Relaxed structures from a DFT study of O at the Σ13 (431)[-111] symmetric tilt grain boundary in bcc Mo

They can include metastable forms and reference structures, such as a clean host or a free molecule. Learned potentials proposed many of the starting structures, and made any amorphous part.

A slab (Mo160O), relaxed in r2SCAN with the first 24 atoms held:
161
Lattice="10.9146 0 0 -4.5478 9.2756 0 0 0 36.94" pbc="T T F"
Mo -0.585 2.224 16.757
Mo 2.144 2.224 16.757
Mo 4.873 2.224 16.757
Mo 7.601 2.224 16.757
Mo -4.319 8.871 17.565
Mo -1.59 8.871 17.565
Mo 1.139 8.871 17.565
Mo 3.868 8.871 17.565
Mo -0.819 6.332 17.856
Mo 1.911 6.332 17.856
Mo 4.639 6.332 17.856
Mo 7.368 6.332 17.856
Mo 1.452 1.682 19.084
Mo 4.18 1.682 19.084
Mo 6.909 1.682 19.084
Mo 9.638 1.682 19.084
Mo -2.052 4.222 19.363
Mo 0.677 4.222 19.363
Mo 3.405 4.222 19.363
Mo 6.134 4.222 19.363
Mo -2.862 6.845 20.187
Mo -0.134 6.845 20.187
Mo 2.595 6.845 20.187
Mo 5.324 6.845 20.187
Mo -3.42 7.451 6.494
Mo -0.691 7.451 6.494
Mo 2.037 7.451 6.494
Mo 4.766 7.451 6.494
Mo 0.181 5.031 7.016
Mo 2.91 5.032 7.016
Mo 5.639 5.032 7.016
Mo 8.367 5.032 7.016
Mo 1.143 2.529 7.617
Mo 3.871 2.53 7.617
Mo 6.6 2.53 7.617
Mo 9.328 2.53 7.617
Mo 2.034 0.055 8.109
Mo 4.763 0.055 8.109
Mo 7.492 0.055 8.109
Mo 10.22 0.055 8.109
Mo -1.566 6.816 8.769
Mo 1.162 6.816 8.769
Mo 3.891 6.816 8.769
Mo 6.62 6.816 8.769
Mo -0.679 4.314 9.371
Mo 2.05 4.314 9.371
Mo 4.778 4.314 9.371
Mo 7.507 4.314 9.371
Mo 0.264 1.814 9.998
Mo 2.993 1.814 9.998
Mo 5.722 1.814 9.998
Mo 8.45 1.814 9.998
Mo -3.394 8.612 10.601
Mo -0.665 8.612 10.601
Mo 2.063 8.612 10.601
Mo 4.792 8.612 10.601
Mo -2.492 6.099 11.256
Mo 0.237 6.099 11.256
Mo 2.966 6.099 11.256
Mo 5.694 6.099 11.256
Mo -1.597 3.589 11.849
Mo 1.132 3.589 11.849
Mo 3.861 3.589 11.848
Mo 6.589 3.589 11.849
Mo 2.064 1.085 12.498
Mo 4.792 1.085 12.498
Mo 7.521 1.085 12.498
Mo 10.25 1.085 12.498
Mo -1.613 7.888 13.09
Mo 1.116 7.887 13.09
Mo 3.844 7.888 13.089
Mo 6.573 7.888 13.09
Mo -0.674 5.381 13.7
Mo 2.055 5.381 13.7
Mo 4.783 5.381 13.7
Mo 7.512 5.381 13.7
Mo 0.237 2.875 14.311
Mo 2.966 2.875 14.312
Mo 5.694 2.875 14.311
Mo 8.423 2.875 14.311
Mo 1.164 0.37 15.007
Mo 3.893 0.37 15.007
Mo 6.621 0.37 15.007
Mo 9.35 0.37 15.007
Mo -2.529 7.183 15.521
Mo 0.2 7.183 15.521
Mo 2.928 7.183 15.521
Mo 5.657 7.183 15.521
Mo -1.609 4.632 16.148
Mo 1.12 4.631 16.149
Mo 3.849 4.632 16.149
Mo 6.577 4.631 16.148
Mo -3.891 9.256 20.792
Mo -1.162 9.255 20.793
Mo 1.567 9.256 20.793
Mo 4.296 9.255 20.793
Mo -0.263 2.533 21.416
Mo 2.465 2.533 21.417
Mo 5.194 2.532 21.416
Mo 7.922 2.532 21.416
Mo -1.117 4.992 21.927
Mo 1.613 4.993 21.932
Mo 4.342 4.991 21.929
Mo 7.069 4.992 21.933
Mo -2.046 7.501 22.63
Mo 0.682 7.497 22.631
Mo 3.412 7.499 22.632
Mo 6.14 7.497 22.631
Mo 1.591 0.729 23.237
Mo 4.32 0.729 23.241
Mo 7.048 0.727 23.239
Mo 9.774 0.728 23.239
Mo 0.65 3.237 23.849
Mo 3.382 3.235 23.849
Mo 6.11 3.233 23.848
Mo 8.838 3.235 23.848
Mo -0.218 5.718 24.442
Mo 2.512 5.707 24.437
Mo 5.234 5.708 24.442
Mo 7.969 5.705 24.438
Mo -3.883 8.213 25.092
Mo -1.156 8.215 25.089
Mo 1.577 8.212 25.093
Mo 4.301 8.212 25.095
Mo -0.226 1.444 25.677
Mo 2.498 1.445 25.682
Mo 5.232 1.442 25.687
Mo 7.959 1.447 25.683
Mo -1.136 3.954 26.34
Mo 1.595 3.959 26.33
Mo 4.324 3.952 26.331
Mo 7.053 3.962 26.332
Mo -2.02 6.442 26.943
Mo 0.71 6.43 26.927
Mo 6.168 6.435 26.932
Mo 3.427 6.432 26.95
Mo -2.968 8.939 27.565
Mo -0.228 8.933 27.579
Mo 2.499 8.934 27.581
Mo 5.219 8.942 27.576
Mo 8.894 2.169 28.148
Mo 6.162 2.149 28.182
Mo 0.7 2.166 28.168
Mo 3.425 2.168 28.16
Mo -0.233 4.69 28.819
Mo 2.477 4.694 28.829
Mo 5.216 4.657 28.821
Mo 7.943 4.668 28.828
Mo 4.396 7.081 29.292
Mo 7.039 7.147 29.331
Mo -1.148 7.153 29.299
Mo 1.585 7.142 29.399
Mo 2.454 0.376 29.92
Mo 10.604 0.375 29.927
Mo 7.902 0.349 30.007
Mo 5.106 0.422 29.98
Mo -1.175 2.781 30.438
Mo 1.558 2.789 30.438
Mo 7.059 2.808 30.431
Mo 4.28 2.822 30.455
O 1.976 8.483 30.897

A slab (Mo160O), relaxed in r2SCAN with the first 24 atoms held:
161
Lattice="10.9146 0 0 -4.5478 9.2756 0 0 0 36.94" pbc="T T F"
Mo -0.585 2.224 16.757
Mo 2.144 2.224 16.757
Mo 4.873 2.224 16.757
Mo 7.601 2.224 16.757
Mo -4.319 8.871 17.565
Mo -1.59 8.871 17.565
Mo 1.139 8.871 17.565
Mo 3.868 8.871 17.565
Mo -0.819 6.332 17.856
Mo 1.911 6.332 17.856
Mo 4.639 6.332 17.856
Mo 7.368 6.332 17.856
Mo 1.452 1.682 19.084
Mo 4.18 1.682 19.084
Mo 6.909 1.682 19.084
Mo 9.638 1.682 19.084
Mo -2.052 4.222 19.363
Mo 0.677 4.222 19.363
Mo 3.405 4.222 19.363
Mo 6.134 4.222 19.363
Mo -2.862 6.845 20.187
Mo -0.134 6.845 20.187
Mo 2.595 6.845 20.187
Mo 5.324 6.845 20.187
Mo -3.419 7.451 6.494
Mo -0.691 7.451 6.494
Mo 2.038 7.451 6.494
Mo 4.766 7.451 6.494
Mo 0.182 5.032 7.016
Mo 2.911 5.032 7.016
Mo 5.639 5.032 7.016
Mo 8.368 5.032 7.016
Mo 1.144 2.53 7.617
Mo 3.872 2.53 7.617
Mo 6.601 2.53 7.617
Mo 9.329 2.53 7.617
Mo 2.036 0.055 8.109
Mo 4.764 0.055 8.109
Mo 7.493 0.055 8.109
Mo 10.222 0.055 8.109
Mo -1.565 6.816 8.769
Mo 1.164 6.816 8.769
Mo 3.892 6.816 8.769
Mo 6.621 6.816 8.768
Mo -0.678 4.314 9.371
Mo 2.051 4.314 9.371
Mo 4.779 4.314 9.371
Mo 7.508 4.314 9.371
Mo 0.265 1.815 9.998
Mo 2.994 1.815 9.998
Mo 5.723 1.815 9.998
Mo 8.451 1.814 9.998
Mo -3.393 8.612 10.601
Mo -0.664 8.612 10.601
Mo 2.064 8.612 10.601
Mo 4.793 8.612 10.601
Mo -2.491 6.099 11.256
Mo 0.238 6.099 11.256
Mo 2.967 6.099 11.256
Mo 5.696 6.099 11.256
Mo -1.596 3.589 11.849
Mo 1.133 3.589 11.849
Mo 3.861 3.589 11.849
Mo 6.59 3.589 11.849
Mo 2.065 1.085 12.498
Mo 4.793 1.085 12.498
Mo 7.522 1.085 12.498
Mo 10.251 1.085 12.498
Mo -1.612 7.888 13.09
Mo 1.116 7.888 13.09
Mo 3.845 7.888 13.089
Mo 6.574 7.888 13.09
Mo -0.673 5.381 13.7
Mo 2.055 5.381 13.7
Mo 4.784 5.381 13.7
Mo 7.513 5.381 13.7
Mo 0.238 2.875 14.312
Mo 2.966 2.875 14.312
Mo 5.695 2.875 14.311
Mo 8.423 2.875 14.312
Mo 1.165 0.37 15.007
Mo 3.893 0.37 15.007
Mo 6.622 0.37 15.007
Mo 9.351 0.37 15.007
Mo -2.528 7.184 15.521
Mo 0.2 7.183 15.521
Mo 2.929 7.183 15.521
Mo 5.657 7.183 15.521
Mo -1.608 4.632 16.149
Mo 1.12 4.633 16.149
Mo 3.849 4.631 16.148
Mo 6.577 4.632 16.149
Mo -3.89 9.255 20.794
Mo -1.162 9.256 20.793
Mo 1.566 9.255 20.793
Mo 4.295 9.255 20.792
Mo -0.263 2.53 21.416
Mo 2.465 2.531 21.417
Mo 5.194 2.532 21.417
Mo 7.923 2.531 21.416
Mo -1.115 4.99 21.932
Mo 1.613 4.99 21.93
Mo 4.341 4.991 21.93
Mo 7.07 4.991 21.93
Mo -2.043 7.494 22.628
Mo 0.685 7.496 22.629
Mo 3.412 7.495 22.626
Mo 6.14 7.497 22.632
Mo 1.59 0.727 23.242
Mo 4.317 0.726 23.238
Mo 7.05 0.727 23.238
Mo 9.778 0.727 23.24
Mo 6.109 3.234 23.846
Mo 8.841 3.232 23.849
Mo 0.655 3.232 23.851
Mo 3.38 3.233 23.85
Mo -0.217 5.702 24.441
Mo 2.511 5.704 24.443
Mo 5.237 5.708 24.439
Mo 7.968 5.706 24.441
Mo -3.875 8.208 25.09
Mo -1.151 8.21 25.091
Mo 1.581 8.205 25.087
Mo 4.308 8.216 25.097
Mo -0.225 1.445 25.69
Mo 2.501 1.443 25.689
Mo 5.234 1.442 25.677
Mo 7.956 1.446 25.679
Mo -1.125 3.951 26.338
Mo 1.603 3.955 26.345
Mo 4.327 3.959 26.336
Mo 7.051 3.959 26.331
Mo -2.016 6.431 26.941
Mo 0.716 6.431 26.938
Mo 3.436 6.433 26.945
Mo 6.162 6.443 26.937
Mo -2.969 8.925 27.574
Mo -0.225 8.928 27.555
Mo 2.501 8.932 27.57
Mo 5.233 8.927 27.564
Mo 0.698 2.142 28.191
Mo 8.862 2.146 28.167
Mo 3.436 2.157 28.159
Mo 6.153 2.168 28.16
Mo -0.254 4.652 28.839
Mo 2.489 4.668 28.85
Mo 5.206 4.682 28.828
Mo 7.931 4.695 28.802
Mo -1.119 7.123 29.322
Mo 1.597 7.141 29.326
Mo 4.335 7.163 29.329
Mo 7.033 7.177 29.335
Mo 2.545 0.313 29.895
Mo 5.194 0.36 29.922
Mo 7.905 0.378 29.899
Mo 10.667 0.394 30.013
Mo 4.286 2.793 30.444
Mo 7.016 2.837 30.446
Mo 1.633 2.688 30.486
Mo -1.318 2.863 30.46
O 0.078 1.851 31.492

A slab (Mo160O), relaxed in r2SCAN with the first 24 atoms held:
161
Lattice="10.9146 0 0 -4.5478 9.2756 0 0 0 36.94" pbc="T T F"
Mo -0.585 2.224 16.757
Mo 2.144 2.224 16.757
Mo 4.873 2.224 16.757
Mo 7.601 2.224 16.757
Mo -4.319 8.871 17.565
Mo -1.59 8.871 17.565
Mo 1.139 8.871 17.565
Mo 3.868 8.871 17.565
Mo -0.819 6.332 17.856
Mo 1.911 6.332 17.856
Mo 4.639 6.332 17.856
Mo 7.368 6.332 17.856
Mo 1.452 1.682 19.084
Mo 4.18 1.682 19.084
Mo 6.909 1.682 19.084
Mo 9.638 1.682 19.084
Mo -2.052 4.222 19.363
Mo 0.677 4.222 19.363
Mo 3.405 4.222 19.363
Mo 6.134 4.222 19.363
Mo -2.862 6.845 20.187
Mo -0.134 6.845 20.187
Mo 2.595 6.845 20.187
Mo 5.324 6.845 20.187
Mo -3.422 7.449 6.494
Mo -0.693 7.449 6.494
Mo 2.036 7.449 6.494
Mo 4.764 7.449 6.494
Mo 0.18 5.029 7.017
Mo 2.908 5.029 7.017
Mo 5.637 5.029 7.017
Mo 8.366 5.029 7.017
Mo 1.141 2.527 7.618
Mo 3.87 2.527 7.618
Mo 6.599 2.527 7.618
Mo 9.327 2.527 7.618
Mo 2.033 0.052 8.109
Mo 4.762 0.052 8.109
Mo 7.491 0.052 8.109
Mo 10.219 0.052 8.109
Mo -1.567 6.814 8.769
Mo 1.161 6.814 8.769
Mo 3.89 6.814 8.769
Mo 6.619 6.814 8.769
Mo -0.68 4.311 9.372
Mo 2.049 4.311 9.372
Mo 4.777 4.311 9.372
Mo 7.506 4.311 9.372
Mo 0.263 1.812 9.998
Mo 2.992 1.812 9.998
Mo 5.721 1.812 9.998
Mo 8.449 1.812 9.998
Mo -3.395 8.61 10.602
Mo -0.666 8.61 10.602
Mo 2.062 8.61 10.602
Mo 4.791 8.61 10.602
Mo -2.492 6.097 11.256
Mo 0.236 6.097 11.256
Mo 2.965 6.097 11.256
Mo 5.694 6.097 11.256
Mo -1.598 3.587 11.849
Mo 1.131 3.587 11.849
Mo 3.86 3.587 11.849
Mo 6.588 3.587 11.849
Mo 2.063 1.083 12.498
Mo 4.792 1.083 12.498
Mo 7.52 1.083 12.498
Mo 10.249 1.083 12.498
Mo -1.614 7.886 13.09
Mo 1.115 7.886 13.09
Mo 3.844 7.886 13.09
Mo 6.572 7.886 13.09
Mo -0.675 5.38 13.701
Mo 2.054 5.38 13.7
Mo 4.783 5.38 13.7
Mo 7.511 5.38 13.7
Mo 0.237 2.874 14.312
Mo 2.965 2.874 14.312
Mo 5.694 2.874 14.311
Mo 8.423 2.874 14.311
Mo 1.164 0.369 15.008
Mo 3.893 0.369 15.007
Mo 6.621 0.369 15.008
Mo 9.35 0.369 15.008
Mo -2.529 7.183 15.521
Mo 0.2 7.183 15.522
Mo 2.928 7.183 15.521
Mo 5.657 7.183 15.521
Mo -1.609 4.632 16.148
Mo 1.12 4.631 16.149
Mo 3.848 4.632 16.148
Mo 6.577 4.631 16.148
Mo -3.889 9.255 20.793
Mo -1.159 9.254 20.793
Mo 1.568 9.255 20.793
Mo 4.296 9.255 20.794
Mo -0.261 2.531 21.415
Mo 2.468 2.531 21.415
Mo 5.196 2.531 21.416
Mo 7.923 2.531 21.416
Mo -1.115 4.99 21.926
Mo 1.615 4.992 21.931
Mo 4.344 4.99 21.929
Mo 7.071 4.991 21.931
Mo -2.043 7.498 22.63
Mo 0.686 7.495 22.632
Mo 3.414 7.497 22.631
Mo 6.143 7.495 22.631
Mo 1.592 0.726 23.235
Mo 4.322 0.728 23.241
Mo 7.048 0.727 23.242
Mo 9.776 0.725 23.238
Mo 0.654 3.233 23.846
Mo 3.386 3.232 23.849
Mo 6.113 3.233 23.848
Mo 8.842 3.234 23.847
Mo -0.212 5.712 24.441
Mo 2.516 5.704 24.437
Mo 5.239 5.708 24.441
Mo 7.974 5.705 24.441
Mo -3.877 8.211 25.09
Mo -1.15 8.213 25.091
Mo 1.58 8.21 25.093
Mo 4.305 8.209 25.097
Mo -0.222 1.445 25.676
Mo 2.505 1.444 25.685
Mo 5.236 1.441 25.692
Mo 7.961 1.447 25.682
Mo -1.128 3.948 26.338
Mo 1.6 3.962 26.331
Mo 4.333 3.955 26.333
Mo 7.055 3.958 26.332
Mo -2.016 6.434 26.942
Mo 0.7 6.435 26.925
Mo 6.171 6.434 26.933
Mo 3.433 6.438 26.956
Mo -2.961 8.931 27.562
Mo -0.228 8.927 27.581
Mo 2.496 8.932 27.585
Mo 5.221 8.94 27.572
Mo 0.695 2.16 28.165
Mo 3.423 2.165 28.161
Mo 6.169 2.157 28.188
Mo 8.878 2.179 28.153
Mo -0.244 4.692 28.825
Mo 2.467 4.676 28.802
Mo 5.213 4.667 28.814
Mo 7.944 4.682 28.832
Mo 4.381 7.114 29.349
Mo -1.113 7.155 29.324
Mo 7.036 7.157 29.324
Mo 1.588 7.127 29.403
Mo 2.445 0.377 29.935
Mo 10.635 0.389 29.9
Mo 5.072 0.468 29.947
Mo 7.911 0.342 29.993
Mo -1.187 2.792 30.437
Mo 1.569 2.801 30.427
Mo 4.278 2.822 30.461
Mo 7.043 2.779 30.457
O 2.967 7.786 30.73

A slab (Mo160O), relaxed in r2SCAN with the first 24 atoms held:
161
Lattice="10.9146 0 0 -4.5478 9.2756 0 0 0 36.94" pbc="T T F"
Mo -0.585 2.224 16.757
Mo 2.144 2.224 16.757
Mo 4.873 2.224 16.757
Mo 7.601 2.224 16.757
Mo -4.319 8.871 17.565
Mo -1.59 8.871 17.565
Mo 1.139 8.871 17.565
Mo 3.868 8.871 17.565
Mo -0.819 6.332 17.856
Mo 1.911 6.332 17.856
Mo 4.639 6.332 17.856
Mo 7.368 6.332 17.856
Mo 1.452 1.682 19.084
Mo 4.18 1.682 19.084
Mo 6.909 1.682 19.084
Mo 9.638 1.682 19.084
Mo -2.052 4.222 19.363
Mo 0.677 4.222 19.363
Mo 3.405 4.222 19.363
Mo 6.134 4.222 19.363
Mo -2.862 6.845 20.187
Mo -0.134 6.845 20.187
Mo 2.595 6.845 20.187
Mo 5.324 6.845 20.187
Mo -3.419 7.45 6.494
Mo -0.691 7.45 6.494
Mo 2.038 7.45 6.494
Mo 4.767 7.45 6.494
Mo 0.182 5.031 7.017
Mo 2.911 5.031 7.017
Mo 5.639 5.031 7.017
Mo 8.368 5.031 7.017
Mo 1.144 2.529 7.618
Mo 3.873 2.529 7.618
Mo 6.601 2.529 7.617
Mo 9.33 2.529 7.618
Mo 2.036 0.054 8.109
Mo 4.765 0.054 8.109
Mo 7.493 0.054 8.109
Mo 10.222 0.054 8.109
Mo -1.565 6.815 8.769
Mo 1.164 6.815 8.769
Mo 3.893 6.815 8.769
Mo 6.621 6.815 8.769
Mo -0.678 4.313 9.372
Mo 2.051 4.313 9.372
Mo 4.78 4.313 9.372
Mo 7.508 4.313 9.372
Mo 0.266 1.814 9.998
Mo 2.994 1.814 9.998
Mo 5.723 1.814 9.998
Mo 8.451 1.814 9.998
Mo -3.393 8.611 10.602
Mo -0.664 8.611 10.602
Mo 2.064 8.611 10.602
Mo 4.793 8.611 10.601
Mo -2.49 6.099 11.256
Mo 0.238 6.099 11.256
Mo 2.967 6.099 11.256
Mo 5.696 6.099 11.256
Mo -1.596 3.589 11.849
Mo 1.133 3.589 11.849
Mo 3.862 3.589 11.849
Mo 6.59 3.589 11.849
Mo 2.065 1.085 12.498
Mo 4.793 1.085 12.498
Mo 7.522 1.084 12.498
Mo 10.251 1.085 12.498
Mo -1.612 7.887 13.09
Mo 1.116 7.887 13.09
Mo 3.845 7.887 13.09
Mo 6.574 7.887 13.09
Mo -0.673 5.38 13.7
Mo 2.056 5.38 13.7
Mo 4.784 5.38 13.7
Mo 7.513 5.38 13.701
Mo 0.238 2.874 14.312
Mo 2.966 2.875 14.312
Mo 5.695 2.875 14.312
Mo 8.424 2.875 14.312
Mo 1.165 0.37 15.007
Mo 3.893 0.37 15.008
Mo 6.622 0.37 15.007
Mo 9.351 0.37 15.008
Mo -2.529 7.183 15.521
Mo 0.2 7.183 15.522
Mo 2.929 7.183 15.521
Mo 5.658 7.183 15.521
Mo -1.608 4.632 16.149
Mo 1.12 4.632 16.149
Mo 3.849 4.632 16.149
Mo 6.578 4.632 16.149
Mo -3.888 9.254 20.791
Mo -1.16 9.256 20.793
Mo 1.568 9.255 20.793
Mo 4.297 9.256 20.793
Mo -0.261 2.533 21.414
Mo 2.467 2.534 21.418
Mo 5.196 2.533 21.416
Mo 7.924 2.533 21.416
Mo -1.112 4.991 21.931
Mo 1.615 4.992 21.933
Mo 4.343 4.993 21.932
Mo 7.073 4.992 21.93
Mo -2.039 7.498 22.629
Mo 0.687 7.498 22.63
Mo 3.414 7.498 22.63
Mo 6.146 7.497 22.627
Mo 1.595 0.731 23.239
Mo 4.322 0.73 23.24
Mo 7.049 0.729 23.236
Mo 9.78 0.729 23.235
Mo 8.845 3.235 23.845
Mo 0.658 3.236 23.855
Mo 3.385 3.238 23.852
Mo 6.111 3.235 23.852
Mo -0.212 5.707 24.445
Mo 2.514 5.707 24.446
Mo 5.242 5.707 24.44
Mo 7.974 5.707 24.437
Mo -3.873 8.214 25.086
Mo -1.145 8.214 25.093
Mo 1.581 8.213 25.093
Mo 4.311 8.21 25.084
Mo -0.223 1.446 25.682
Mo 2.505 1.449 25.686
Mo 5.23 1.45 25.687
Mo 7.965 1.447 25.679
Mo -1.125 3.962 26.338
Mo 4.319 3.961 26.344
Mo 7.067 3.957 26.326
Mo 1.614 3.963 26.353
Mo -2.006 6.442 26.939
Mo 0.722 6.428 26.946
Mo 3.444 6.433 26.942
Mo 6.184 6.442 26.929
Mo -2.955 8.942 27.57
Mo -0.229 8.945 27.572
Mo 2.495 8.933 27.559
Mo 5.22 8.922 27.563
Mo 0.671 2.157 28.151
Mo 3.424 2.172 28.181
Mo 6.162 2.158 28.163
Mo 8.886 2.154 28.168
Mo -0.233 4.67 28.822
Mo 5.277 4.698 28.782
Mo 7.949 4.676 28.821
Mo 2.481 4.708 28.955
Mo -1.135 7.147 29.317
Mo 1.59 7.176 29.312
Mo 4.33 7.153 29.306
Mo 7.065 7.155 29.318
Mo 10.615 0.33 29.929
Mo 2.433 0.389 29.914
Mo 5.207 0.384 29.93
Mo 7.892 0.38 29.923
Mo 4.356 2.891 30.424
Mo 1.418 2.721 30.497
Mo -1.165 2.759 30.465
Mo 7.029 2.801 30.45
O 2.813 4.043 30.986

A slab (Mo160O), relaxed in r2SCAN with the first 24 atoms held:
161
Lattice="10.9146 0 0 -4.5478 9.2756 0 0 0 36.94" pbc="T T F"
Mo -0.585 2.224 16.757
Mo 2.144 2.224 16.757
Mo 4.873 2.224 16.757
Mo 7.601 2.224 16.757
Mo -4.319 8.871 17.565
Mo -1.59 8.871 17.565
Mo 1.139 8.871 17.565
Mo 3.868 8.871 17.565
Mo -0.819 6.332 17.856
Mo 1.911 6.332 17.856
Mo 4.639 6.332 17.856
Mo 7.368 6.332 17.856
Mo 1.452 1.682 19.084
Mo 4.18 1.682 19.084
Mo 6.909 1.682 19.084
Mo 9.638 1.682 19.084
Mo -2.052 4.222 19.363
Mo 0.677 4.222 19.363
Mo 3.405 4.222 19.363
Mo 6.134 4.222 19.363
Mo -2.862 6.845 20.187
Mo -0.134 6.845 20.187
Mo 2.595 6.845 20.187
Mo 5.324 6.845 20.187
Mo -3.423 7.446 6.494
Mo -0.695 7.446 6.494
Mo 2.034 7.446 6.494
Mo 4.763 7.446 6.494
Mo 0.178 5.027 7.017
Mo 2.907 5.027 7.017
Mo 5.635 5.027 7.017
Mo 8.364 5.027 7.017
Mo 1.14 2.525 7.618
Mo 3.868 2.525 7.617
Mo 6.597 2.525 7.617
Mo 9.326 2.525 7.617
Mo 2.032 0.05 8.109
Mo 4.761 0.05 8.109
Mo 7.489 0.05 8.109
Mo 10.218 0.05 8.109
Mo -1.569 6.812 8.769
Mo 1.16 6.812 8.769
Mo 3.889 6.812 8.769
Mo 6.617 6.812 8.769
Mo -0.681 4.31 9.372
Mo 2.047 4.31 9.371
Mo 4.776 4.31 9.371
Mo 7.505 4.31 9.371
Mo 0.262 1.811 9.998
Mo 2.991 1.81 9.998
Mo 5.719 1.811 9.998
Mo 8.448 1.81 9.998
Mo -3.396 8.608 10.601
Mo -0.667 8.608 10.601
Mo 2.061 8.608 10.601
Mo 4.79 8.608 10.601
Mo -2.493 6.096 11.256
Mo 0.235 6.096 11.256
Mo 2.964 6.096 11.256
Mo 5.693 6.096 11.256
Mo -1.599 3.586 11.849
Mo 1.13 3.586 11.849
Mo 3.859 3.586 11.849
Mo 6.587 3.586 11.849
Mo 2.062 1.082 12.498
Mo 4.791 1.082 12.498
Mo 7.519 1.082 12.498
Mo 10.248 1.082 12.498
Mo -1.614 7.885 13.09
Mo 1.114 7.885 13.09
Mo 3.843 7.885 13.09
Mo 6.572 7.885 13.09
Mo -0.675 5.379 13.7
Mo 2.054 5.379 13.7
Mo 4.782 5.379 13.7
Mo 7.511 5.379 13.7
Mo 0.236 2.873 14.311
Mo 2.965 2.873 14.312
Mo 5.694 2.873 14.311
Mo 8.422 2.873 14.312
Mo 1.164 0.368 15.007
Mo 3.892 0.369 15.008
Mo 6.621 0.368 15.007
Mo 9.349 0.369 15.008
Mo -2.529 7.182 15.521
Mo 0.199 7.182 15.521
Mo 2.928 7.182 15.521
Mo 5.656 7.183 15.521
Mo -1.609 4.631 16.148
Mo 1.119 4.632 16.149
Mo 3.848 4.631 16.148
Mo 6.577 4.632 16.149
Mo -3.889 9.255 20.794
Mo -1.16 9.255 20.795
Mo 1.568 9.256 20.792
Mo 4.298 9.255 20.794
Mo -0.261 2.532 21.417
Mo 2.468 2.532 21.417
Mo 5.195 2.532 21.416
Mo 7.925 2.53 21.415
Mo -1.113 4.991 21.93
Mo 1.616 4.991 21.93
Mo 4.345 4.992 21.931
Mo 7.073 4.99 21.932
Mo -2.039 7.497 22.629
Mo 0.688 7.497 22.631
Mo 3.417 7.495 22.625
Mo 6.147 7.499 22.631
Mo 1.594 0.73 23.241
Mo 4.323 0.728 23.24
Mo 7.052 0.727 23.239
Mo 9.781 0.726 23.241
Mo 6.113 3.234 23.845
Mo 8.844 3.233 23.849
Mo 0.658 3.233 23.85
Mo 3.384 3.232 23.851
Mo -0.211 5.706 24.438
Mo 2.516 5.708 24.443
Mo 5.241 5.707 24.44
Mo 7.972 5.705 24.439
Mo -3.87 8.209 25.089
Mo -1.149 8.214 25.091
Mo 1.589 8.21 25.087
Mo 4.318 8.215 25.095
Mo -0.22 1.443 25.688
Mo 2.503 1.446 25.692
Mo 5.237 1.447 25.684
Mo 7.963 1.447 25.68
Mo -1.119 3.953 26.334
Mo 1.605 3.96 26.334
Mo 4.339 3.959 26.331
Mo 7.062 3.958 26.333
Mo -2.004 6.438 26.934
Mo 0.713 6.44 26.937
Mo 3.444 6.428 26.948
Mo 6.173 6.443 26.945
Mo -2.962 8.936 27.592
Mo -0.218 8.939 27.553
Mo 2.503 8.938 27.568
Mo 5.218 8.942 27.561
Mo 0.699 2.159 28.191
Mo 3.425 2.173 28.182
Mo 6.158 2.163 28.173
Mo 8.879 2.161 28.172
Mo -0.222 4.68 28.829
Mo 2.483 4.706 28.83
Mo 5.21 4.678 28.831
Mo 7.953 4.674 28.814
Mo -1.136 7.146 29.322
Mo 7.044 7.142 29.295
Mo 1.595 7.168 29.325
Mo 4.326 7.168 29.327
Mo 5.184 0.386 29.924
Mo 7.934 0.379 29.932
Mo 2.536 0.32 29.95
Mo 10.604 0.402 30.01
Mo 4.294 2.833 30.437
Mo -1.261 2.879 30.44
Mo 1.553 2.775 30.476
Mo 7.025 2.821 30.452
O 1.156 0.924 31.313
